Relaxed structures: Pm-3m VRh3(110) on F-43m CdTe(110)

3 cells of VRh3(110) on 2 of CdTe(110), with [1-11] along [001]; the film is strained by +0.0% and +0.0% in the plane and +0.2% along its normal. The learned potential PET-MAD placed the film on the substrate, for up to three pairs of terminations. DFT then relaxed up to 6 Å on each side of the interface, with the rest of the substrate held and the rest of the film rigid, and the same atoms of each slab alone.

The interface (20 Cd, 45 Rh, 20 Te and 15 V atoms), relaxed in r2SCAN+rVV10:
100
Lattice="0 6.5269 0 -9.2304 0 0 0 0 48" pbc="T T F"
Te -4.618 5.041 6.687
Te -0.002 5.041 6.687
Cd -6.927 3.733 7.494
Cd -2.311 3.733 7.494
Cd -4.616 6.459 9.107
Cd -0.001 6.459 9.107
Te -6.926 1.579 9.236
Te -2.31 1.579 9.236
Cd -6.923 3.264 11.498
Cd -2.308 3.264 11.498
Te -4.615 4.895 11.498
Te 0 4.895 11.498
Cd -4.615 0 13.806
Cd 0 0 13.806
Te -6.923 1.632 13.806
Te -2.308 1.632 13.806
Cd -6.923 3.264 16.113
Cd -2.308 3.264 16.113
Te -4.615 4.895 16.113
Te 0 4.895 16.113
Cd -4.615 0 18.421
Cd 0 0 18.421
Te -6.923 1.632 18.421
Te -2.308 1.632 18.421
Cd -6.923 3.264 20.728
Cd -2.308 3.264 20.728
Te -4.615 4.895 20.728
Te 0 4.895 20.728
Cd -4.615 0 23.036
Cd 0 0 23.036
Te -6.923 1.632 23.036
Te -2.308 1.632 23.036
Cd -7.131 3.414 25.105
Te -4.67 4.66 25.083
Cd -2.152 3.346 25.42
Te -0.02 5.144 25.582
Te -3.611 1.167 26.782
Cd -0.963 0.689 27.948
Cd -4.12 5.017 27.913
Te -7.189 2.856 28.051
Rh -5.691 0.677 28.333
Rh -2.459 2.933 28.298
Rh -8.658 5.026 28.306
Rh -8.072 0.942 29.602
Rh -5.027 3.092 29.592
V -3.487 0.947 29.69
V -0.44 3.162 29.655
Rh -1.91 5.239 29.671
V -6.579 5.325 29.67
Rh -5.782 0.937 30.919
Rh -1.179 0.949 30.898
Rh -2.745 3.099 30.905
Rh -8.846 5.319 30.906
Rh -4.251 5.294 30.889
Rh -7.308 3.099 30.974
Rh -3.48 0.94 32.248
V -5.028 3.137 32.241
Rh -0.403 3.123 32.244
V -1.95 5.314 32.24
V -8.114 0.956 32.252
Rh -6.554 5.287 32.258
Rh -1.179 0.949 33.571
Rh -5.792 0.952 33.578
Rh -7.344 3.129 33.593
Rh -2.714 3.124 33.576
Rh -8.873 5.304 33.583
Rh -4.254 5.299 33.572
Rh -8.105 0.955 34.908
V -3.489 0.955 34.908
Rh -5.029 3.13 34.908
V -0.412 3.13 34.908
V -6.566 5.306 34.908
Rh -1.952 5.306 34.908
Rh -5.796 0.952 36.213
Rh -1.181 0.954 36.232
Rh -7.335 3.129 36.232
Rh -2.72 3.128 36.213
Rh -8.873 5.303 36.213
Rh -4.258 5.305 36.232
Rh -3.49 0.953 37.532
Rh -0.413 3.128 37.532
Rh -6.567 5.304 37.532
V -8.11 0.965 37.607
V -5.033 3.14 37.607
V -1.957 5.316 37.607
Rh -5.819 0.986 38.84
Rh -2.742 3.162 38.84
Rh -8.895 5.338 38.84
Rh -1.178 0.95 38.919
Rh -7.332 3.125 38.919
Rh -4.255 5.301 38.919
V -3.461 0.917 40.085
V -0.384 3.092 40.085
V -6.538 5.268 40.085
Rh -8.082 0.925 40.186
Rh -5.005 3.101 40.186
Rh -1.928 5.276 40.186
Rh -5.411 0.409 41.322
Rh -2.334 2.585 41.322
Rh -8.488 4.761 41.322

The strained slab of Pm-3m VRh3(110) alone (45 Rh and 15 V atoms), relaxed in r2SCAN+rVV10:
60
Lattice="0 6.5269 0 -9.2304 0 0 0 0 25.92" pbc="T T F"
Rh -2.432 2.719 6.514
Rh -8.352 4.532 6.598
Rh -4.602 5.881 6.563
Rh -8.124 0.928 7.711
Rh -4.981 3.233 7.676
Rh -1.965 5.279 7.672
V -3.423 0.978 7.794
V -0.472 3.083 7.802
V -6.519 5.317 7.83
Rh -5.745 0.976 8.864
Rh -1.207 0.953 8.945
Rh -7.322 3.13 8.924
Rh -2.728 3.16 9.049
Rh -8.925 5.342 9.024
Rh -4.212 5.305 9.071
V -8.091 0.965 10.267
Rh -3.49 0.973 10.35
Rh -0.391 3.125 10.333
V -5.037 3.156 10.274
Rh -6.565 5.325 10.315
V -1.941 5.306 10.298
Rh -5.805 0.966 11.627
Rh -7.323 3.141 11.644
Rh -1.168 0.965 11.654
Rh -2.705 3.14 11.668
Rh -8.859 5.312 11.655
Rh -4.269 5.32 11.68
Rh -8.099 0.964 12.979
V -3.482 0.965 12.979
Rh -5.022 3.14 12.979
V -0.405 3.14 12.979
V -6.559 5.316 12.979
Rh -1.945 5.316 12.979
Rh -5.79 0.962 14.283
Rh -1.175 0.963 14.302
Rh -7.328 3.139 14.302
Rh -2.713 3.137 14.283
Rh -8.866 5.313 14.283
Rh -4.251 5.314 14.302
Rh -3.483 0.963 15.602
Rh -0.406 3.138 15.602
Rh -6.56 5.314 15.602
V -8.103 0.975 15.677
V -5.027 3.15 15.677
V -1.95 5.326 15.677
Rh -5.812 0.996 16.91
Rh -2.735 3.172 16.91
Rh -8.889 5.347 16.91
Rh -1.172 0.959 16.989
Rh -7.325 3.135 16.989
Rh -4.248 5.311 16.989
V -3.454 0.926 18.155
V -0.377 3.102 18.155
V -6.531 5.278 18.155
Rh -8.075 0.935 18.256
Rh -4.998 3.111 18.256
Rh -1.921 5.286 18.256
Rh -5.404 0.419 19.392
Rh -2.327 2.595 19.392
Rh -8.481 4.771 19.392

The interface (20 Cd, 45 Rh, 20 Te and 15 V atoms), relaxed in r2SCAN+rVV10:
100
Lattice="0 6.5269 0 -9.2304 0 0 0 0 48" pbc="T T F"
Te -4.618 5.041 6.699
Te -0.002 5.041 6.699
Cd -6.927 3.733 7.505
Cd -2.311 3.733 7.505
Cd -4.616 6.459 9.119
Cd -0.001 6.459 9.119
Te -6.926 1.579 9.247
Te -2.31 1.579 9.247
Cd -6.923 3.264 11.509
Cd -2.308 3.264 11.509
Te -4.615 4.895 11.509
Te 0 4.895 11.509
Cd -4.615 0 13.817
Cd 0 0 13.817
Te -6.923 1.632 13.817
Te -2.308 1.632 13.817
Cd -6.923 3.264 16.124
Cd -2.308 3.264 16.124
Te -4.615 4.895 16.124
Te 0 4.895 16.124
Cd -4.615 0 18.432
Cd 0 0 18.432
Te -6.923 1.632 18.432
Te -2.308 1.632 18.432
Cd -6.923 3.264 20.74
Cd -2.308 3.264 20.74
Te -4.615 4.895 20.74
Te 0 4.895 20.74
Cd -4.615 0 23.047
Cd 0 0 23.047
Te -6.923 1.632 23.047
Te -2.308 1.632 23.047
Cd -6.953 3.287 25.309
Cd -2.348 3.31 25.304
Te -4.649 4.918 25.33
Te -0.032 4.918 25.34
Te -7.022 2.095 27.916
Cd -4.264 5.91 27.945
Cd -8.841 5.958 27.907
Te -2.429 2.005 27.988
Rh -4.841 1.848 29.457
Rh -0.16 1.83 29.45
Rh -7.864 4.015 29.55
Rh -6.477 6.216 29.512
Rh -1.833 6.273 29.493
Rh -3.292 3.978 29.554
V -5.593 4.048 30.619
V -2.512 1.842 30.819
Rh -0.983 4.048 30.825
V -8.752 6.213 30.756
Rh -7.139 1.85 30.904
Rh -4.112 6.178 30.857
Rh -4.829 1.849 32.141
Rh -0.237 1.856 32.135
Rh -7.939 4.03 32.166
Rh -3.296 4.03 32.175
Rh -6.384 6.197 32.151
Rh -1.785 6.191 32.156
V -7.146 1.85 33.424
V -0.997 4.023 33.391
V -4.093 6.208 33.409
Rh -2.536 1.849 33.468
Rh -5.618 4.021 33.468
Rh -8.697 6.208 33.468
Rh -4.847 1.852 34.781
Rh -0.232 1.853 34.78
Rh -7.924 4.027 34.781
Rh -3.309 4.028 34.78
Rh -6.386 6.204 34.78
Rh -1.77 6.203 34.781
Rh -7.156 1.852 36.115
V -2.54 1.852 36.116
V -5.617 4.027 36.116
Rh -1.002 4.027 36.115
V -8.693 6.203 36.116
Rh -4.079 6.203 36.115
Rh -4.85 1.849 37.445
Rh -0.23 1.854 37.446
Rh -7.927 4.025 37.445
Rh -3.307 4.03 37.446
Rh -6.384 6.206 37.446
Rh -1.773 6.2 37.445
V -7.156 1.852 38.781
Rh -2.542 1.851 38.767
Rh -5.619 4.026 38.767
V -1.002 4.028 38.781
Rh -8.695 6.202 38.767
V -4.079 6.203 38.781
Rh -0.24 1.839 40.167
Rh -4.841 1.86 40.169
Rh -7.917 4.036 40.169
Rh -3.317 4.014 40.167
Rh -6.394 6.19 40.167
Rh -1.764 6.212 40.169
V -2.54 1.851 41.183
V -5.617 4.027 41.183
V -8.694 6.202 41.183
Rh -7.157 1.849 41.331
Rh -1.003 4.025 41.331
Rh -4.08 6.2 41.331

The strained slab of Pm-3m VRh3(110) alone (45 Rh and 15 V atoms), relaxed in r2SCAN+rVV10:
60
Lattice="0 6.5269 0 -9.2304 0 0 0 0 25.6" pbc="T T F"
Rh -0.256 1.819 6.913
Rh -4.814 1.905 6.913
Rh -3.332 3.995 6.913
Rh -7.891 4.08 6.913
Rh -6.409 6.17 6.913
Rh -1.736 6.255 6.913
V -2.533 1.862 8.075
V -5.611 4.038 8.075
V -8.688 6.213 8.074
Rh -7.15 1.862 8.199
Rh -0.996 4.037 8.199
Rh -4.073 6.213 8.199
Rh -4.846 1.861 9.498
Rh -0.223 1.863 9.497
Rh -7.923 4.037 9.498
Rh -3.3 4.038 9.497
Rh -6.377 6.214 9.497
Rh -1.77 6.213 9.498
V -7.149 1.862 10.782
Rh -2.535 1.862 10.822
Rh -5.612 4.038 10.823
V -0.996 4.038 10.782
Rh -8.688 6.213 10.823
V -4.072 6.214 10.782
Rh -4.842 1.862 12.13
Rh -0.227 1.863 12.13
Rh -7.919 4.038 12.13
Rh -3.304 4.038 12.13
Rh -6.381 6.214 12.13
Rh -1.765 6.213 12.13
Rh -7.151 1.862 13.465
V -2.535 1.862 13.465
V -5.611 4.038 13.465
Rh -0.997 4.038 13.465
V -8.688 6.213 13.465
Rh -4.074 6.213 13.465
Rh -4.845 1.859 14.795
Rh -0.225 1.865 14.795
Rh -7.922 4.035 14.795
Rh -3.302 4.04 14.795
Rh -6.379 6.216 14.795
Rh -1.768 6.211 14.795
V -7.15 1.863 16.131
Rh -2.537 1.861 16.117
Rh -5.614 4.037 16.117
V -0.997 4.038 16.131
Rh -8.69 6.212 16.117
V -4.074 6.214 16.131
Rh -0.235 1.849 17.517
Rh -4.835 1.871 17.518
Rh -7.912 4.046 17.518
Rh -3.312 4.025 17.517
Rh -6.389 6.201 17.517
Rh -1.759 6.222 17.518
V -2.535 1.861 18.533
V -5.612 4.037 18.533
V -8.689 6.213 18.533
Rh -7.151 1.859 18.68
Rh -0.998 4.035 18.68
Rh -4.075 6.211 18.68

The interface (20 Cd, 45 Rh, 20 Te and 15 V atoms), relaxed in r2SCAN+rVV10:
100
Lattice="0 6.5269 0 -9.2304 0 0 0 0 48" pbc="T T F"
Te -4.618 5.041 6.693
Te -0.002 5.041 6.693
Cd -6.927 3.733 7.499
Cd -2.311 3.733 7.499
Cd -4.616 6.459 9.113
Cd -0.001 6.459 9.113
Te -6.926 1.579 9.241
Te -2.31 1.579 9.241
Cd -6.923 3.264 11.504
Cd -2.308 3.264 11.504
Te -4.615 4.895 11.504
Te 0 4.895 11.504
Cd -4.615 0 13.811
Cd 0 0 13.811
Te -6.923 1.632 13.811
Te -2.308 1.632 13.811
Cd -6.923 3.264 16.119
Cd -2.308 3.264 16.119
Te -4.615 4.895 16.119
Te 0 4.895 16.119
Cd -4.615 0 18.426
Cd 0 0 18.426
Te -6.923 1.632 18.426
Te -2.308 1.632 18.426
Cd -6.923 3.264 20.734
Cd -2.308 3.264 20.734
Te -4.615 4.895 20.734
Te 0 4.895 20.734
Cd -4.615 0 23.042
Cd 0 0 23.042
Te -6.923 1.632 23.042
Te -2.308 1.632 23.042
Cd -6.93 3.265 25.336
Cd -2.341 3.286 25.312
Te -0.014 4.878 25.296
Te -4.638 4.919 25.373
Te -2.395 1.923 27.9
Te -7.073 1.968 27.919
Cd -8.833 5.855 27.885
Cd -4.132 5.957 27.921
Rh -4.801 1.798 29.34
Rh -1.774 6.194 29.446
Rh -7.849 3.963 29.508
V -0.186 1.844 29.623
V -3.197 3.941 29.695
V -6.422 6.122 29.688
Rh -5.52 3.98 30.659
Rh -0.973 3.998 30.695
Rh -4.074 6.149 30.716
Rh -8.674 6.154 30.735
Rh -7.05 1.807 30.818
Rh -2.546 1.79 30.835
V -4.805 1.799 32.146
Rh -0.187 1.811 32.1
V -7.877 3.971 32.149
Rh -3.272 3.981 32.134
Rh -6.35 6.141 32.124
V -1.737 6.157 32.148
Rh -5.577 3.967 33.436
Rh -0.95 3.984 33.433
Rh -8.666 6.154 33.435
Rh -4.043 6.16 33.441
Rh -7.116 1.799 33.453
Rh -2.487 1.798 33.457
Rh -4.807 1.801 34.783
V -0.191 1.801 34.783
Rh -7.884 3.977 34.783
V -3.268 3.976 34.783
V -6.345 6.152 34.783
Rh -1.731 6.152 34.783
Rh -7.114 1.801 36.119
Rh -2.498 1.801 36.118
Rh -5.575 3.977 36.118
Rh -0.96 3.976 36.119
Rh -8.652 6.153 36.118
Rh -4.037 6.152 36.119
Rh -0.193 1.799 37.415
Rh -3.27 3.975 37.415
Rh -6.346 6.151 37.415
V -4.804 1.8 37.47
V -7.881 3.976 37.47
V -1.728 6.151 37.47
Rh -7.111 1.803 38.749
Rh -2.503 1.796 38.749
Rh -5.58 3.972 38.749
Rh -0.957 3.979 38.749
Rh -8.656 6.147 38.749
Rh -4.034 6.154 38.749
Rh -4.807 1.798 40.046
Rh -7.884 3.974 40.046
Rh -1.73 6.15 40.046
V -0.188 1.801 40.171
V -3.265 3.976 40.171
V -6.342 6.152 40.171
Rh -7.141 1.759 41.329
Rh -2.473 1.832 41.329
Rh -0.987 3.935 41.329
Rh -5.55 4.008 41.329
Rh -4.064 6.11 41.329
Rh -8.627 6.183 41.329

The strained slab of Pm-3m VRh3(110) alone (45 Rh and 15 V atoms), relaxed in r2SCAN+rVV10:
60
Lattice="0 6.5269 0 -9.2304 0 0 0 0 25.6" pbc="T T F"
Rh -4.799 1.788 6.909
Rh -7.876 3.964 6.909
Rh -1.722 6.139 6.909
V -0.183 1.788 7.074
V -3.26 3.964 7.074
V -6.337 6.14 7.074
Rh -7.115 1.779 8.042
Rh -2.483 1.797 8.042
Rh -5.56 3.972 8.042
Rh -0.962 3.955 8.042
Rh -8.636 6.148 8.042
Rh -4.039 6.13 8.042
V -4.798 1.788 9.465
Rh -0.184 1.788 9.453
V -7.875 3.964 9.465
Rh -3.261 3.963 9.453
Rh -6.338 6.139 9.453
V -1.721 6.139 9.465
Rh -7.107 1.788 10.801
Rh -2.492 1.788 10.801
Rh -5.569 3.963 10.801
Rh -0.953 3.964 10.801
Rh -8.645 6.139 10.801
Rh -4.03 6.139 10.801
Rh -4.799 1.788 12.135
V -0.183 1.788 12.135
Rh -7.876 3.964 12.135
V -3.26 3.963 12.135
V -6.337 6.139 12.135
Rh -1.723 6.139 12.135
Rh -7.106 1.788 13.47
Rh -2.491 1.789 13.47
Rh -5.567 3.964 13.47
Rh -0.952 3.964 13.47
Rh -8.644 6.14 13.47
Rh -4.029 6.139 13.47
V -4.796 1.787 14.821
Rh -0.185 1.786 14.767
V -7.873 3.963 14.821
Rh -3.262 3.962 14.767
Rh -6.338 6.138 14.767
V -1.72 6.139 14.821
Rh -7.103 1.79 16.101
Rh -2.495 1.783 16.101
Rh -5.572 3.959 16.101
Rh -0.949 3.966 16.101
Rh -8.648 6.134 16.101
Rh -4.026 6.141 16.101
Rh -4.799 1.786 17.398
Rh -7.876 3.961 17.398
Rh -1.722 6.137 17.398
V -0.18 1.788 17.523
V -3.257 3.963 17.523
V -6.334 6.139 17.523
Rh -7.133 1.746 18.681
Rh -2.465 1.819 18.68
Rh -0.979 3.922 18.681
Rh -5.542 3.995 18.68
Rh -4.056 6.098 18.681
Rh -8.618 6.17 18.68
